Relaxed surfaces of RaGe3 (P63/mmc)

Miller indices refer to the conventional cell with roughly a = 7.0 Å, c = 5.1 Å. A slab's termination, or an adsorbate's site, needn't be the most stable one. Unless it was free, the lattice is the bulk crystal's, which may come from another functional.

A (10-11) slab (18 Ge and 6 Ra atoms), relaxed in r2SCAN+rVV10 with the first 8 atoms held:
24
Lattice="6.9745 0 0 3.4873 7.9353 0 0 0 26.6751" pbc="T T F"
Ge 1.284 1.399 11.877
Ge 5.69 1.399 11.877
Ra 3.487 4.036 13.011
Ge 3.487 7.641 13.32
Ge 6.975 3.632 13.355
Ra 6.975 7.237 13.664
Ge 1.284 1.939 14.798
Ge 5.69 1.939 14.798
Ge 4.76 6.284 8.078
Ge 9.189 6.284 8.078
Ra 3.487 0.904 9.189
Ge 6.975 0.432 9.359
Ge 3.487 4.503 9.377
Ra 6.975 4.054 9.861
Ge 4.797 6.539 10.862
Ge 9.152 6.539 10.862
Ge 5.665 4.734 15.813
Ge 8.284 4.734 15.813
Ra 3.487 7.219 16.814
Ge 6.975 2.905 17.316
Ge 6.975 6.77 17.298
Ra 3.487 2.434 17.487
Ge 5.702 4.989 18.597
Ge 8.247 4.989 18.597

A (10-10) slab (18 Ge and 6 Ra atoms), relaxed in r2SCAN+rVV10 with the first 8 atoms held:
24
Lattice="5.1464 0 0 0 6.9745 0 0 0 32.027" pbc="T T F"
Ra 3.86 0 14
Ge 3.86 3.487 14.53
Ge 1.287 2.203 15.272
Ge 1.287 4.772 15.272
Ge 3.86 2.203 16.755
Ge 3.86 4.772 16.755
Ge 1.287 3.487 17.497
Ra 1.287 0 18.027
Ra 3.86 3.487 8.157
Ge 3.86 0 8.445
Ge 1.287 1.253 9.175
Ge 1.287 5.722 9.175
Ge 3.86 1.26 10.699
Ge 3.86 5.714 10.699
Ge 1.287 0 11.438
Ra 1.287 3.487 11.992
Ra 3.86 3.487 20.035
Ge 3.86 0 20.589
Ge 1.287 1.26 21.328
Ge 1.287 5.714 21.328
Ge 3.86 1.253 22.852
Ge 3.86 5.722 22.852
Ge 1.287 0 23.582
Ra 1.287 3.487 23.87

A (20-21) slab (24 Ge and 8 Ra atoms), relaxed in r2SCAN+rVV10 with the first 10 atoms held:
32
Lattice="6.9745 0 0 3.4873 11.9341 0 0 0 26.3156" pbc="T T F"
Ge 6.975 4.08 11.227
Ge 6.975 0.359 12.483
Ra 3.487 0.091 12.941
Ge 1.284 2.954 13.146
Ge 5.69 2.954 13.146
Ge 5.69 5.924 13.169
Ge 8.259 5.924 13.169
Ra 3.487 8.786 13.375
Ge 6.975 8.518 13.832
Ge 6.975 4.798 15.088
Ge 4.746 9.01 8.048
Ge 9.195 8.996 8.04
Ra 6.977 11.719 8.264
Ge 3.489 11.591 8.602
Ge 3.481 7.731 9.816
Ra 6.97 7.618 10.365
Ge 1.26 1.466 10.505
Ge 5.719 1.474 10.508
Ge 9.18 10.333 10.463
Ge 4.775 10.354 10.471
Ra 3.487 4.381 10.829
Ra 3.488 4.496 15.487
Ge 5.714 7.411 15.81
Ge 8.23 7.403 15.807
Ge 5.687 10.458 15.844
Ge 8.256 10.478 15.853
Ra 6.979 1.259 15.95
Ge 3.494 1.146 16.499
Ge 6.972 9.22 17.714
Ra 3.485 9.093 18.052
Ge 5.716 11.801 18.268
Ge 8.241 11.816 18.276

A (11-22) slab (36 Ge and 12 Ra atoms), relaxed in r2SCAN+rVV10 with the first 20 atoms held:
48
Lattice="8.6677 0 0 0 12.0802 0 0 0 27.7979" pbc="T T F"
Ge 4.064 6.782 11.556
Ge 8.398 11.339 11.556
Ge 3.325 0.742 12.101
Ge 7.659 5.299 12.101
Ra 6.626 2.013 12.864
Ra 2.292 4.027 12.864
Ge 6.626 7.523 12.864
Ge 2.292 10.597 12.864
Ge 1.258 0.742 13.626
Ge 5.592 5.299 13.626
Ge 0.519 6.782 14.172
Ge 4.853 11.339 14.172
Ge 3.82 1.483 14.934
Ge 8.153 4.557 14.934
Ra 3.82 8.053 14.934
Ra 8.153 10.067 14.934
Ge 7.12 6.782 15.697
Ge 2.786 11.339 15.697
Ge 6.381 0.742 16.242
Ge 2.047 5.299 16.242
Ge 0.531 0.783 8.121
Ge 4.865 5.257 8.121
Ge 3.845 7.477 8.809
Ge 8.178 10.643 8.809
Ra 3.819 1.976 8.919
Ra 8.153 4.064 8.919
Ge 7.068 0.758 9.511
Ge 2.735 5.282 9.511
Ge 6.236 6.798 9.945
Ge 1.903 11.322 9.945
Ge 0.789 1.53 10.796
Ge 5.123 4.51 10.796
Ra 0.862 8.034 10.842
Ra 5.196 10.086 10.842
Ra 0.915 1.994 16.956
Ra 5.249 4.046 16.956
Ge 0.988 7.57 17.002
Ge 5.322 10.55 17.002
Ge 4.209 0.758 17.853
Ge 8.543 5.282 17.853
Ge 3.377 6.798 18.287
Ge 7.711 11.322 18.287
Ra 6.626 8.016 18.878
Ra 2.292 10.104 18.878
Ge 6.6 1.437 18.989
Ge 2.267 4.603 18.989
Ge 1.246 6.823 19.677
Ge 5.58 11.297 19.677

A (10-12) slab (30 Ge and 10 Ra atoms), relaxed in r2SCAN+rVV10 with the first 16 atoms held:
40
Lattice="6.9745 0 0 0 13.1308 0 0 0 28.3379" pbc="T T F"
Ra 0 8.922 12.196
Ge 3.487 8.434 12.404
Ge 1.284 1.186 12.695
Ge 5.69 1.186 12.695
Ge 2.203 6.387 13.276
Ge 4.772 6.387 13.276
Ge 0 12.271 13.567
Ra 3.487 11.783 13.774
Ra 3.487 3.365 14.563
Ge 0 2.877 14.771
Ge 2.203 8.76 15.062
Ge 4.772 8.76 15.062
Ge 1.284 0.831 15.643
Ge 5.69 0.831 15.643
Ge 3.487 6.714 15.934
Ra 0 6.226 16.142
Ge 1.259 12.518 8.139
Ge 5.716 12.518 8.139
Ge 0 10.445 8.916
Ra 3.487 9.905 9.204
Ge 0 1.016 10.008
Ra 3.487 1.494 9.963
Ge 2.22 6.82 10.426
Ge 4.754 6.82 10.426
Ge 1.301 11.981 10.878
Ge 5.673 11.981 10.878
Ge 3.487 4.81 11.262
Ra 0 4.293 11.552
Ra 0 10.854 16.785
Ge 3.487 10.338 17.076
Ge 1.301 3.167 17.46
Ge 5.673 3.167 17.46
Ge 2.22 8.328 17.911
Ge 4.754 8.328 17.911
Ge 0 1.001 18.33
Ra 3.487 0.523 18.375
Ra 3.487 5.242 19.134
Ge 0 4.703 19.422
Ge 1.259 2.63 20.199
Ge 5.716 2.63 20.199

A (30-31) slab (36 Ge and 12 Ra atoms), relaxed in r2SCAN+rVV10 with the first 22 atoms held:
48
Lattice="6.9745 0 0 3.4873 16.5786 0 0 0 28.1074" pbc="T T F"
Ge 5.69 6.261 11.957
Ge 8.259 6.261 11.957
Ge 6.975 0.658 12.154
Ge 6.975 8.928 12.204
Ge 1.284 3.324 12.401
Ge 5.69 3.324 12.401
Ra 3.487 0.465 12.647
Ra 3.487 13.913 13.585
Ge 5.69 11.054 13.832
Ge 8.259 11.054 13.832
Ge 6.975 5.45 14.029
Ge 6.975 13.72 14.079
Ge 5.69 8.117 14.276
Ge 8.259 8.117 14.276
Ra 3.487 5.257 14.522
Ra 6.975 2.127 15.46
Ge 5.69 15.846 15.707
Ge 8.259 15.846 15.707
Ge 6.975 10.243 15.904
Ge 3.487 1.934 15.954
Ge 5.69 12.91 16.151
Ge 8.259 12.91 16.151
Ra 6.974 15.976 8.081
Ge 4.758 13.273 8.279
Ge 9.192 13.275 8.281
Ge 3.487 15.995 8.425
Ge 1.271 1.414 10.037
Ge 5.704 1.414 10.036
Ra 3.487 4.235 10.003
Ge 6.975 3.992 10.249
Ge 3.488 12.31 10.217
Ge 4.772 14.96 10.442
Ge 9.177 14.963 10.442
Ra 6.975 12.297 10.802
Ra 3.487 9.184 11.783
Ra 3.487 9.986 16.324
Ra 6.974 6.873 17.306
Ge 2.203 4.21 17.666
Ge 4.772 4.207 17.665
Ge 3.486 6.86 17.891
Ge 6.974 15.179 17.859
Ge 2.217 1.178 18.071
Ge 4.758 1.178 18.071
Ra 3.487 14.935 18.105
Ge 3.487 3.176 19.682
Ge 2.217 5.897 19.828
Ge 4.757 5.896 19.827
Ra 6.975 3.194 20.027

A (0001) slab (18 Ge and 6 Ra atoms), relaxed in r2SCAN+rVV10 with the first 8 atoms held:
24
Lattice="6.9745 0 0 -3.4873 6.0401 0 0 0 28.7859" pbc="T T F"
Ge 0 1.483 13.106
Ra 3.487 2.013 13.106
Ge -2.203 5.299 13.106
Ge 2.203 5.299 13.106
Ge 1.284 0.742 15.68
Ge 5.69 0.742 15.68
Ra 0 4.027 15.68
Ge 3.487 4.557 15.68
Ge 0 1.471 8.15
Ge -2.213 5.305 8.15
Ge 2.213 5.305 8.15
Ra 3.487 2.013 8.151
Ge 1.321 0.762 10.513
Ge 5.654 0.762 10.513
Ge 3.487 4.515 10.513
Ra 0 4.027 10.664
Ra 3.487 2.013 18.122
Ge 0 1.525 18.273
Ge -2.167 5.278 18.273
Ge 2.167 5.278 18.273
Ge 1.274 0.736 20.636
Ge 5.701 0.736 20.636
Ra 0 4.027 20.635
Ge 3.487 4.569 20.636

A (22-41) slab (42 Ge and 14 Ra atoms), relaxed in r2SCAN+rVV10 with the first 22 atoms held:
56
Lattice="12.0802 0 0 6.0401 10.8675 0 0 0 29.0873" pbc="T T F"
Ra 8.053 8.53 12.479
Ge 13.563 8.53 12.479
Ge 5.299 2.949 12.914
Ge 12.822 5.681 12.87
Ge 4.557 0.1 13.305
Ra 10.067 0.1 13.305
Ge 6.782 5.386 13.74
Ge 11.339 8.118 13.696
Ra 2.013 2.537 14.131
Ge 7.523 2.537 14.131
Ge 12.822 10.555 14.522
Ge 5.299 7.823 14.566
Ge 4.557 4.974 14.956
Ra 10.067 4.974 14.956
Ge 5.299 2.124 15.347
Ge 6.782 10.26 15.391
Ge 7.523 7.411 15.782
Ra 14.094 7.411 15.782
Ge 11.339 1.83 16.217
Ge 6.782 4.562 16.173
Ra 10.067 9.848 16.608
Ge 16.637 9.848 16.608
Ge 17.245 10.134 8.088
Ge 12.791 1.533 8.707
Ge 7.42 9.633 9.144
Ra 14.156 9.568 9.32
Ge 11.273 3.956 9.533
Ge 10.538 1.287 9.829
Ra 3.79 1.159 10.177
Ge 12.897 6.422 10.412
Ge 5.342 8.997 10.384
Ge 13.518 3.707 10.645
Ra 8.19 3.616 10.963
Ge 0.579 0.488 11.112
Ge 11.356 9.025 11.266
Ge 10.646 6.031 11.513
Ra 3.982 6.14 11.762
Ge 6.763 0.439 11.997
Ge 11.402 3.394 12.074
Ge 12.759 4.116 17.013
Ge 5.317 7.072 17.09
Ra 8.098 1.371 17.325
Ge 1.435 1.479 17.574
Ge 6.764 9.353 17.821
Ge 11.502 7.022 17.975
Ra 3.891 3.894 18.124
Ge 10.642 3.803 18.442
Ge 11.263 1.088 18.675
Ge 12.779 9.381 18.703
Ra 8.29 6.351 18.91
Ge 13.622 6.223 19.258
Ge 12.888 3.554 19.555
Ra 16.044 8.81 19.767
Ge 10.7 8.744 19.943
Ge 11.37 5.977 20.38
Ge 12.955 8.244 20.999

A (10-13) slab (42 Ge and 14 Ra atoms), relaxed in r2SCAN+rVV10 with the first 24 atoms held:
56
Lattice="6.9745 0 0 3.4873 18.837 0 0 0 28.7017" pbc="T T F"
Ge 6.975 14.102 11.883
Ra 6.975 4.225 12.013
Ge 5.69 11.962 12.491
Ge 8.259 11.962 12.491
Ge 1.284 1.065 12.911
Ge 5.69 1.065 12.911
Ra 6.975 8.802 13.388
Ge 3.487 8.292 13.533
Ge 3.487 17.762 13.518
Ra 6.975 17.252 13.663
Ge 2.203 6.151 14.141
Ge 4.772 6.151 14.141
Ge 5.69 14.092 14.561
Ge 8.259 14.092 14.561
Ra 3.487 2.991 15.038
Ge 6.975 2.481 15.183
Ge 6.975 11.951 15.169
Ra 3.487 11.441 15.313
Ge 1.284 0.341 15.791
Ge 5.69 0.341 15.791
Ge 2.203 8.281 16.211
Ge 4.772 8.281 16.211
Ra 3.487 16.018 16.689
Ge 3.487 6.141 16.819
Ge 4.746 18.653 8.152
Ge 9.202 18.652 8.15
Ge 3.486 16.498 8.69
Ra 6.973 15.935 8.899
Ge 5.707 12.759 9.74
Ge 8.243 12.759 9.741
Ge 6.974 1.191 10.178
Ra 3.487 1.689 10.229
Ge 6.974 10.651 10.325
Ra 3.487 10.104 10.519
Ge 4.789 17.794 10.812
Ge 9.159 17.793 10.81
Ge 2.222 6.906 11.358
Ge 4.752 6.905 11.358
Ra 3.487 14.644 11.848
Ge 3.486 4.809 11.931
Ge 6.975 15.434 16.771
Ra 6.975 5.599 16.853
Ge 5.71 13.338 17.343
Ge 8.24 13.337 17.344
Ge 1.303 2.45 17.892
Ge 5.673 2.449 17.89
Ra 6.974 10.139 18.183
Ge 3.487 9.592 18.377
Ge 6.975 0.215 18.524
Ra 6.975 18.554 18.473
Ge 2.219 7.484 18.961
Ge 4.755 7.484 18.962
Ra 3.488 4.308 19.802
Ge 6.976 3.745 20.012
Ge 5.716 1.59 20.55
Ge 1.26 1.591 20.551

A (21-32) slab (42 Ge and 14 Ra atoms), relaxed in r2SCAN+rVV10 with the first 20 atoms held:
56
Lattice="8.6677 0 0 2.5565 14.6467 0 0 0 28.263" pbc="T T F"
Ra 6.126 13.572 11.855
Ge 6.621 8.037 12.214
Ge 7.41 2.799 12.633
Ra 10.46 11.911 12.993
Ge 5.093 10.431 13.083
Ge 6.376 0.533 13.262
Ge 4.848 4.15 13.293
Ge 8.688 8.899 13.472
Ra 3.32 7.419 13.562
Ge 3.815 1.884 13.922
Ge 7.16 11.293 14.341
Ra 7.654 5.758 14.701
Ge 2.287 4.278 14.791
Ge 6.126 9.027 14.97
Ge 4.599 12.644 15.001
Ge 5.882 2.747 15.18
Ra 0.514 1.266 15.27
Ge 3.565 10.378 15.63
Ge 4.354 5.141 16.049
Ra 7.405 14.253 16.408
Ge 2.123 7.988 8.028
Ge 10.881 14.14 8.089
Ge 1.076 5.788 8.523
Ra 9.287 11.199 8.68
Ge 1.794 0.347 9.23
Ge 8.344 7.829 9.412
Ra 4.89 9.543 9.664
Ge 3.528 12.711 9.749
Ge 7.924 1.766 9.774
Ge 3.213 6.577 9.804
Ra 6.419 5.051 10.155
Ge 9.393 14.215 10.357
Ge 1.809 8.645 10.727
Ge 5.471 1.845 11.249
Ra 2.012 3.444 11.239
Ge 0.381 0.269 11.579
Ge 9.002 6.805 11.715
Ge 7.577 10.354 11.725
Ge 3.398 2.824 16.538
Ge 1.973 6.372 16.548
Ge 10.593 12.908 16.684
Ra 8.962 9.734 17.024
Ge 5.504 11.333 17.014
Ge 9.166 4.533 17.536
Ge 4.138 13.609 17.906
Ra 4.555 8.126 18.108
Ge 7.447 0.466 18.514
Ge 7.762 6.601 18.459
Ge 3.05 11.411 18.489
Ra 6.085 3.635 18.599
Ge 2.631 5.349 18.851
Ge 9.181 12.83 19.032
Ra 1.688 1.978 19.583
Ge 9.899 7.389 19.74
Ge 8.851 5.189 20.235
Ge 2.65 13.684 20.174

A (21-31) slab (30 Ge and 10 Ra atoms), relaxed in r2SCAN+rVV10 with the first 16 atoms held:
40
Lattice="8.6677 0 0 3.3052 11.9859 0 0 0 27.3604" pbc="T T F"
Ra 6.626 1.668 11.767
Ge 7.909 7.763 12.134
Ge 3.82 3.724 12.353
Ge 6.381 5.227 12.371
Ge 5.842 9.08 12.902
Ge 8.403 10.584 12.921
Ge 4.314 6.544 13.14
Ra 2.292 0.653 13.506
Ra 9.681 5.245 13.854
Ge 10.964 11.34 14.221
Ge 6.875 7.3 14.44
Ge 9.436 8.804 14.458
Ge 5.592 0.671 14.989
Ge 8.153 2.175 15.008
Ge 7.369 10.121 15.227
Ra 5.347 4.23 15.593
Ge 1.867 0.595 8.064
Ge 2.247 3.307 8.615
Ge 8.455 1.835 8.693
Ra 8.159 5.277 9.475
Ra 6.829 10.211 9.851
Ge 4.803 4.138 9.97
Ge 3.454 1.695 10.149
Ge 0.634 0.075 10.265
Ge 2.856 5.53 10.777
Ge 5.282 6.97 10.779
Ge 1.21 2.709 10.962
Ra 2.605 9.096 11.529
Ra 4.006 8.788 15.831
Ge 2.095 3.189 16.398
Ge 0.45 0.368 16.584
Ge 9.996 10.914 16.582
Ge 2.671 5.823 17.096
Ge 8.518 4.203 17.211
Ge 7.17 1.761 17.39
Ra 8.449 7.673 17.51
Ra 3.814 0.621 17.885
Ge 1.058 2.591 18.746
Ge 3.518 4.063 18.667
Ge 10.106 5.304 19.297
